Relaxed surfaces of SnZr2N4 (Fd-3m)

Miller indices refer to the conventional cell with roughly a = 9.1 Å. A slab's termination, or an adsorbate's site, needn't be the most stable one. Unless it was free, the lattice is the bulk crystal's, which may come from another functional.

A (100) slab (48 N, 12 Sn and 24 Zr atoms), relaxed in r2SCAN+rVV10 with the first 30 atoms held:
84
Lattice="6.4383 0 0 0 12.8766 0 0 0 28.6577" pbc="T T F"
Sn 3.219 4.829 12.053
Sn 3.219 11.267 12.053
N 1.506 1.61 13.118
N 4.932 1.61 13.118
N 1.506 8.048 13.118
N 4.932 8.048 13.118
Zr 0 0 13.191
Zr 0 3.219 13.191
Zr 0 6.438 13.191
Zr 0 9.657 13.191
N 1.506 4.829 13.264
N 4.932 4.829 13.264
N 1.506 11.267 13.264
N 4.932 11.267 13.264
Sn 3.219 1.61 14.329
Sn 3.219 8.048 14.329
N 0 3.323 15.394
N 0 6.335 15.394
N 0 9.761 15.394
N 0 12.773 15.394
N 3.219 3.323 15.54
Zr 1.61 4.829 15.467
Zr 4.829 4.829 15.467
N 3.219 6.335 15.54
N 3.219 9.761 15.54
Zr 1.61 11.267 15.467
Zr 4.829 11.267 15.467
N 3.219 12.773 15.54
Sn 0 1.61 16.605
Sn 0 8.048 16.605
Sn 0 1.421 7.543
N 1.716 4.724 8.62
N 4.722 4.724 8.62
N 1.707 11.381 8.613
N 4.732 11.381 8.613
N 1.749 1.611 8.723
N 4.689 1.611 8.723
N 2.44 8.054 8.745
N 3.999 8.054 8.745
Zr 3.219 0.037 8.764
Zr 3.219 3.186 8.754
Zr 3.219 6.104 8.77
Zr 3.219 9.999 8.781
Sn 0 4.792 9.712
Sn 0 11.287 9.729
N 3.219 0.104 10.84
N 3.219 3.115 10.838
Zr 1.577 1.614 10.949
Zr 4.861 1.614 10.949
N 3.219 6.486 10.875
N 0 6.584 10.892
Zr 1.615 8.043 10.885
Zr 4.824 8.043 10.885
N 0 9.507 10.896
N 3.219 9.612 10.877
N 0 0.119 10.989
N 0 3.099 10.992
N 1.718 11.266 17.644
N 4.721 11.266 17.644
N 1.703 4.829 17.665
N 4.735 4.829 17.665
Zr 3.219 9.679 17.749
Zr 3.219 12.856 17.749
N 1.69 1.59 17.811
N 4.748 1.59 17.811
Zr 3.219 3.249 17.816
Zr 3.219 6.408 17.815
N 1.69 8.067 17.81
N 4.749 8.067 17.81
Sn 0 11.267 18.904
Sn 0 4.829 18.959
N 3.219 0.087 19.936
Zr 1.557 1.619 19.918
Zr 4.881 1.619 19.918
N 3.219 2.881 19.861
N 3.219 6.777 19.86
Zr 1.557 8.039 19.917
Zr 4.881 8.039 19.917
N 3.219 9.57 19.936
N 0 0.105 20.038
N 0 3.045 19.991
N 0 6.613 19.991
N 0 9.553 20.037
Sn 3.219 11.267 21.173

A (100) slab (24 N, 6 Sn and 12 Zr atoms), relaxed in r2SCAN+rVV10 with the first 14 atoms held:
42
Lattice="6.4383 0 0 0 6.4383 0 0 0 27.5928" pbc="T T F"
Zr 4.829 1.61 12.126
N 3.323 3.219 12.053
N 6.335 3.219 12.053
Zr 4.829 4.829 12.126
N 3.323 0 12.199
N 6.335 0 12.199
Sn 1.61 3.219 13.264
N 4.829 1.506 14.329
N 4.829 4.932 14.329
Zr 0 0 14.402
Zr 3.219 0 14.402
N 1.61 1.506 14.475
N 1.61 4.932 14.475
Sn 4.829 3.219 15.54
N 0.066 0 7.609
N 3.153 0 7.609
Zr 1.61 1.381 7.717
N 0.716 3.219 7.713
N 2.503 3.219 7.713
Zr 1.61 5.057 7.717
Sn 4.829 0 8.711
Zr 0.011 3.219 9.844
Zr 3.208 3.219 9.844
N 1.61 1.669 9.851
N 4.829 1.76 9.9
N 4.829 4.679 9.9
N 1.61 4.77 9.851
Sn 1.61 0 11.044
N 0.108 0 16.609
N 3.111 0 16.609
Zr 1.61 1.578 16.692
Zr 1.61 4.86 16.692
N 0.085 3.219 16.758
N 3.134 3.219 16.758
Sn 4.829 0 17.88
Zr 3.295 3.219 18.84
Zr 6.362 3.219 18.84
N 1.61 1.769 18.868
N 1.61 4.669 18.868
N 4.829 1.751 18.973
N 4.829 4.687 18.973
Sn 1.61 0 20.04

A (311) slab (64 N, 16 Sn and 32 Zr atoms), relaxed in r2SCAN+rVV10 with the first 44 atoms held:
112
Lattice="11.1515 0 0 3.7172 12.3285 0 0 0 25.9812" pbc="T T F"
Zr 8.364 0.841 10.998
Zr 3.717 3.923 10.998
Zr 9.293 3.923 10.998
Zr 10.222 7.005 10.998
Zr 5.576 10.087 10.998
Zr 11.152 10.087 10.998
Sn 0.929 1.401 11.341
Sn 2.788 7.565 11.341
N 11.092 5.061 11.574
N 12.95 11.226 11.574
N 10.103 1.997 11.706
N 11.961 8.162 11.706
N 4.646 2.069 11.75
N 5.516 4.953 11.75
N 6.505 8.234 11.75
N 7.375 11.118 11.75
Zr 6.505 3.082 12.371
Zr 8.364 9.246 12.371
N 7.494 1.211 12.991
N 8.364 4.095 12.991
N 2.907 4.167 13.035
N 9.353 7.375 12.991
N 4.766 10.331 13.035
N 10.222 10.259 12.991
N 1.918 1.103 13.167
N 3.777 7.267 13.167
Sn 12.081 4.763 13.4
Sn 13.939 10.927 13.4
Zr 3.717 2.242 13.743
Zr 9.293 2.242 13.743
Zr 4.646 5.324 13.743
Zr 5.576 8.406 13.743
Zr 11.152 8.406 13.743
Zr 6.505 11.488 13.743
Sn 8.364 5.884 14.086
Sn 10.222 12.048 14.086
N 5.516 3.38 14.319
N 7.375 9.545 14.319
N 4.527 0.316 14.452
N 10.222 0.388 14.496
N 11.092 3.272 14.496
N 6.386 6.48 14.452
N 12.081 6.553 14.496
N 12.95 9.436 14.496
N 8.545 7.526 7.414
Sn 10.248 2.082 7.598
Sn 12.042 8.106 7.6
N 1.085 1.374 7.708
N 2.909 7.522 7.7
N 2.054 4.42 7.849
N 3.916 10.619 7.858
Zr 2.707 2.501 8.323
Zr 9.238 5.84 8.306
Zr 4.516 8.645 8.306
Zr 5.52 11.869 8.316
Zr 3.65 5.689 8.357
Zr 11.141 11.819 8.363
Sn 6.346 2.743 8.712
N 3.713 0.589 8.788
Sn 8.111 8.845 8.78
N 9.042 0.447 8.937
N 10.106 3.85 8.929
N 5.45 6.805 8.898
N 11.936 10.076 8.923
N 4.561 3.702 9.013
N 10.985 6.624 8.993
N 6.394 9.86 8.969
Zr 12.033 4.735 9.485
Zr 13.934 10.937 9.505
N 8.441 5.895 10.233
N 10.294 12.042 10.212
N 1.911 2.873 10.261
N 2.76 5.784 10.276
N 3.734 9.074 10.259
N 4.639 11.961 10.256
N 7.501 2.782 10.51
N 9.349 8.952 10.475
Sn 4.559 0.285 10.604
Sn 6.426 6.437 10.62
Zr 0.949 1.374 15.188
Zr 2.761 7.682 15.184
N 2.808 2.394 15.786
N 8.476 2.485 15.844
N 3.845 5.683 15.82
N 4.74 8.521 15.813
N 10.304 8.543 15.843
N 5.709 11.887 15.771
N 11.165 11.721 15.938
N 9.295 5.562 16.014
Sn 6.488 3.037 16.186
Sn 8.37 9.213 16.154
Zr 9.383 0.447 16.397
Zr 3.892 0.566 16.441
Zr 10.326 3.55 16.403
Zr 5.66 6.662 16.411
Zr 11.29 6.681 16.4
Sn 2.576 4.272 16.542
Sn 4.5 10.427 16.462
Zr 12.074 9.766 16.812
N 10.976 1.692 16.891
N 12.86 7.791 16.936
N 8.306 11.017 17.135
N 13.887 10.959 17.088
N 5.572 1.531 17.249
N 11.903 4.76 17.206
N 7.418 7.646 17.234
N 6.605 4.891 17.251
Zr 8.228 5.922 17.697
Zr 10.064 11.853 17.757
N 11.258 10.494 18.469
N 9.479 5.959 19.834
N 10.096 6.048 20.738

A (210) slab (48 N, 12 Sn and 24 Zr atoms), relaxed in r2SCAN+rVV10 with the first 34 atoms held:
84
Lattice="9.1052 0 0 -4.5526 10.1799 0 0 0 27.3468" pbc="T T F"
N 0.073 9.129 11.506
N 2.203 3.974 11.637
Zr 0 4.072 11.605
N 6.902 4.17 11.572
Zr 2.276 9.162 11.605
N 4.479 9.195 11.703
Sn 5.691 2.545 12.114
N -0.073 6.075 12.524
Zr 0 1.018 12.623
N 2.203 1.116 12.59
Zr -2.276 6.108 12.623
N 6.902 0.92 12.655
N 4.626 6.141 12.721
Sn -1.138 9.671 13.132
N 0.073 3.021 13.542
Zr 2.276 3.054 13.641
Zr 4.553 8.144 13.641
N 2.349 8.242 13.608
N 4.479 3.087 13.739
N -2.349 8.046 13.673
Sn 1.138 6.617 14.15
N 6.756 5.188 14.626
N 4.479 10.147 14.56
Zr 6.829 0 14.659
N 2.349 4.992 14.691
Zr 4.553 5.09 14.659
N 4.626 0.033 14.757
Sn -1.138 3.563 15.168
N 2.349 2.134 15.644
N 4.626 7.093 15.578
N 6.756 1.938 15.709
Zr 4.553 2.036 15.677
Zr -2.276 7.126 15.677
N -0.073 7.159 15.775
N 2.51 6.265 7.418
N -2.608 5.832 7.452
Zr 4.647 6.438 7.643
Sn 1.496 4.783 8.286
N 6.643 3.045 8.494
N 2.487 3.055 8.529
Zr 2.255 8.074 8.614
N 4.454 8.195 8.557
Zr 4.573 3.244 8.789
N 0.208 8.232 8.805
Zr -2.149 5.145 9.22
Sn 7.653 1.652 9.434
N 4.64 5.16 9.47
N -0.003 5.104 9.625
N 2.15 10.077 9.553
N 2.363 0.061 9.678
Zr -0.13 10.03 9.664
Sn -3.378 8.636 10.084
Zr 2.207 1.962 10.414
N 4.462 2.049 10.444
Zr -0.028 7.113 10.549
N 2.238 7.207 10.525
N -2.174 6.991 10.593
N 0.068 2.075 10.688
Sn 3.43 5.593 11.149
Sn 1.08 0.553 16.177
N 4.44 4.018 16.536
Zr 2.303 4.102 16.635
N 2.189 9.308 16.677
N 0.041 4.155 16.811
N -2.289 9.106 16.779
Zr 0.049 9.154 16.764
Sn 3.554 7.771 17.27
N 4.707 1.011 17.61
Zr 6.93 1.147 17.641
N -0.033 1.14 17.802
N -2.315 6.301 17.818
N 2.288 6.057 17.869
Zr -0.019 6.202 17.902
Sn 5.576 4.47 18.368
Zr -0.053 3.139 18.627
N -0.399 8.146 18.593
Zr -2.389 8.173 18.612
N 6.998 2.957 18.667
N 2.301 3.199 18.72
Sn 3.202 1.313 19.012
N 0.378 5.029 19.616
Zr 2.359 5.036 19.603
N 4.816 7.398 19.974
N 4.165 6.535 20.321

A (110) slab (32 N, 8 Sn and 16 Zr atoms), relaxed in r2SCAN+rVV10 with the first 28 atoms held:
56
Lattice="6.4383 0 0 0 9.1052 0 0 0 26.3706" pbc="T T F"
Zr 0 0 10.719
Zr 3.219 0 10.719
N 3.323 2.203 10.719
N 6.335 2.203 10.719
Sn 1.61 3.414 10.719
Sn 4.829 5.691 10.719
N 0.104 6.902 10.719
N 3.116 6.902 10.719
N 4.829 0.073 12.225
N 1.61 9.032 12.225
Zr 4.829 2.276 12.329
Zr 1.61 6.829 12.329
N 4.829 4.479 12.432
N 1.61 4.626 12.432
Sn 1.61 1.138 13.938
N 3.323 2.349 13.938
N 6.335 2.349 13.938
Zr 0 4.553 13.938
Zr 3.219 4.553 13.938
N 0.104 6.756 13.938
N 3.116 6.756 13.938
Sn 4.829 7.967 13.938
N 4.829 4.479 15.444
N 1.61 4.626 15.444
Zr 4.829 2.276 15.548
Zr 1.61 6.829 15.548
N 4.829 0.073 15.651
N 1.61 9.032 15.651
Sn 4.829 7.948 7.255
N 3.255 2.496 7.457
N 6.403 2.496 7.457
N 0.025 6.57 7.539
N 3.195 6.57 7.539
Sn 1.61 1.398 7.717
Zr 3.235 4.579 7.813
Zr 6.422 4.579 7.813
Zr 4.829 2.086 8.942
Zr 1.61 6.969 8.883
N 4.829 4.407 9.077
N 1.61 4.674 9.06
N 4.829 0.073 9.239
N 1.61 9.077 9.167
N 6.299 2.246 17.215
N 0.139 6.86 17.218
Zr 0 0.001 17.261
Zr 3.22 0.002 17.301
N 3.319 2.305 17.304
Sn 1.535 3.598 17.273
Sn 4.902 5.511 17.268
N 3.121 6.802 17.307
N 4.827 0.383 18.635
Zr 4.826 2.351 18.648
N 1.612 8.727 18.635
Zr 1.614 6.759 18.651
N 3.7 4.244 19.782
N 2.767 4.895 19.795

A (310) slab (64 N, 16 Sn and 32 Zr atoms), relaxed in r2SCAN+rVV10:
112
Lattice="9.1052 0 0 0 14.3965 0 0 0 26.6098" pbc="T T F"
N 3.537 0.891 6.949
N 6.514 2.961 7.528
Zr 4.58 2.993 7.671
N 2.736 1.171 7.768
Sn 8.039 1.424 8.001
N 4.524 4.914 8.181
N 9.019 12.416 8.229
Zr 6.768 4.971 8.316
Zr 7.068 12.237 8.347
N 8.82 5.113 8.438
Sn 5.901 8.84 8.396
N 4.828 12.323 8.361
Zr 4.641 14.24 8.92
Zr 0.023 7.11 9.04
N 6.819 7.061 8.983
N 2.12 7.268 8.997
N 6.718 14.27 8.973
N 4.456 2.088 9.538
Sn 3.359 5.777 9.636
N 0.029 9.172 9.664
Sn 1.144 12.968 9.684
N 0.156 2.142 9.765
Zr 2.244 2.118 9.847
Zr 2.131 9.216 9.767
N 4.381 9.357 9.776
Zr 4.486 11.459 10.208
Zr 9.054 4.265 10.277
N 6.831 4.359 10.331
N 6.794 11.549 10.297
N 2.207 4.129 10.405
N 2.308 11.362 10.421
N 4.541 13.634 10.935
N 9.022 6.377 11.022
Sn 5.616 2.859 11.121
Zr 6.765 6.483 11.095
Sn 8.011 10.046 11.128
Zr 6.81 13.641 11.125
N 4.591 6.506 11.21
N 8.953 13.717 11.265
Zr 9.007 1.432 11.84
N 2.176 1.492 11.788
N 2.304 8.721 11.796
Zr 4.556 8.656 11.836
N 6.827 1.318 11.876
N 6.744 8.52 11.885
N 4.469 10.764 12.43
N 0.01 3.541 12.476
Zr 2.286 10.837 12.537
Zr 2.174 3.643 12.575
N 4.415 3.613 12.648
Sn 1.075 7.2 12.563
Sn 3.402 14.359 12.553
N 0.055 10.842 12.676
N 6.721 5.821 13.218
N 6.827 13.034 13.22
N 2.275 5.66 13.335
Zr 4.52 5.749 13.259
N 2.169 12.873 13.337
Zr 9.073 12.945 13.296
N 8.967 0.684 13.907
N 4.608 7.852 13.879
Zr 6.726 0.654 13.98
Sn 7.955 4.334 14.001
Zr 6.839 7.856 14.018
Sn 5.628 11.494 13.992
N 4.562 0.756 14.078
N 9.022 7.93 14.124
Zr 4.454 2.865 14.715
N 2.274 2.979 14.679
Zr 0.004 10.037 14.719
N 2.191 10.173 14.669
N 6.729 2.805 14.766
N 6.856 9.973 14.759
N 4.401 4.976 15.29
N 0.039 12.188 15.345
Sn 1.064 1.438 15.433
Zr 2.258 5.053 15.429
Sn 3.458 8.648 15.426
Zr 2.213 12.211 15.46
N 4.469 12.317 15.533
N 9.094 5.059 15.619
N 6.76 0.168 16.149
N 6.861 7.332 16.134
N 2.278 14.334 16.224
Zr 4.502 0.032 16.278
N 2.242 7.145 16.258
Zr 9.038 7.235 16.347
Zr 6.796 2.179 16.708
N 4.708 2.155 16.789
N 8.934 9.337 16.778
Zr 6.684 9.478 16.787
Sn 5.697 5.725 16.871
N 4.581 9.522 16.891
Sn 7.911 12.916 16.918
N 9.008 2.209 17.017
Zr 4.576 11.584 17.514
N 2.165 4.423 17.582
Zr 0.088 4.453 17.635
N 6.673 11.425 17.558
N 2.267 11.633 17.571
N 4.267 13.58 18.117
N 0.276 6.37 18.194
Zr 2.515 6.456 18.208
Sn 1.348 9.853 18.159
Zr 2.215 13.722 18.239
N 4.467 6.278 18.325
N 9.076 13.779 18.374
Sn 3.487 2.873 18.553
N 7.289 3.126 18.786
Zr 0.028 1.304 18.883
N 1.961 1.336 19.027
N 8.09 3.406 19.606

A (211) slab (48 N, 12 Sn and 24 Zr atoms), relaxed in r2SCAN+rVV10 with the first 39 atoms held:
84
Lattice="6.4383 0 0 0 15.7706 0 0 0 27.021" pbc="T T F"
N 0.104 9.157 11.217
N 3.116 9.157 11.217
Zr 0 13.142 11.157
Zr 3.219 13.142 11.157
N 4.829 14.414 11.967
Sn 1.61 0.657 12.087
Zr 4.829 2.628 12.087
Sn 1.61 4.6 12.087
N 1.61 6.698 12.087
Zr 1.61 10.514 12.087
N 1.61 14.33 12.087
N 4.829 6.613 12.206
Zr 0 7.885 13.016
Zr 3.219 7.885 13.016
N 0.104 11.87 12.956
N 3.116 11.87 12.956
N 3.323 3.9 13.076
N 6.335 3.9 13.076
N 1.61 9.157 13.826
N 4.829 1.441 13.945
Zr 4.829 5.257 13.945
N 4.829 9.073 13.945
Sn 4.829 11.171 13.945
Zr 1.61 13.142 13.945
Sn 4.829 15.113 13.945
N 1.61 1.356 14.065
N 3.323 6.613 14.815
N 6.335 6.613 14.815
Zr 0 2.628 14.875
Zr 3.219 2.628 14.875
N 0.104 14.414 14.934
N 3.116 14.414 14.934
N 4.829 3.9 15.684
Zr 1.61 0 15.804
N 1.61 3.816 15.804
Sn 1.61 5.914 15.804
Zr 4.829 7.885 15.804
Sn 1.61 9.857 15.804
N 1.61 11.955 15.804
N 1.057 4.544 6.046
N 2.163 4.544 6.046
N 1.61 1.597 8.354
Zr 1.61 5.427 8.58
N 4.829 1.484 8.653
Sn 1.61 15.349 8.735
N 0.162 6.604 9.243
N 3.057 6.604 9.243
Zr 3.233 2.487 9.368
Zr 6.425 2.487 9.368
N 3.246 14.524 9.436
N 6.412 14.524 9.436
N 1.61 4.05 10.026
N 4.829 3.889 10.148
Zr 4.829 15.645 10.055
Sn 4.829 5.944 10.224
Zr 1.61 7.849 10.318
N 4.829 11.982 10.282
N 1.61 11.922 10.609
Sn 4.829 10.101 10.674
N 3.275 1.457 11.125
N 6.383 1.457 11.125
N 4.829 11.827 15.931
Zr 0.039 13.166 16.742
Zr 3.18 13.166 16.742
N 0.178 1.537 16.818
N 3.042 1.537 16.818
N 3.296 9.14 16.784
N 6.361 9.14 16.784
N 1.61 14.381 17.326
Zr 1.61 2.727 17.532
Sn 4.829 4.654 17.649
N 4.829 6.679 17.601
Zr 4.829 10.488 17.726
N 1.61 6.448 17.786
N 4.829 14.326 17.831
Sn 4.829 0.745 18.024
Zr 0.053 7.942 18.514
Zr 3.166 7.942 18.514
N 3.403 11.934 18.656
N 6.254 11.934 18.656
N 4.829 8.988 19.181
N 1.61 9.035 19.353
Zr 4.829 13.072 19.411
Sn 1.61 11.069 19.861
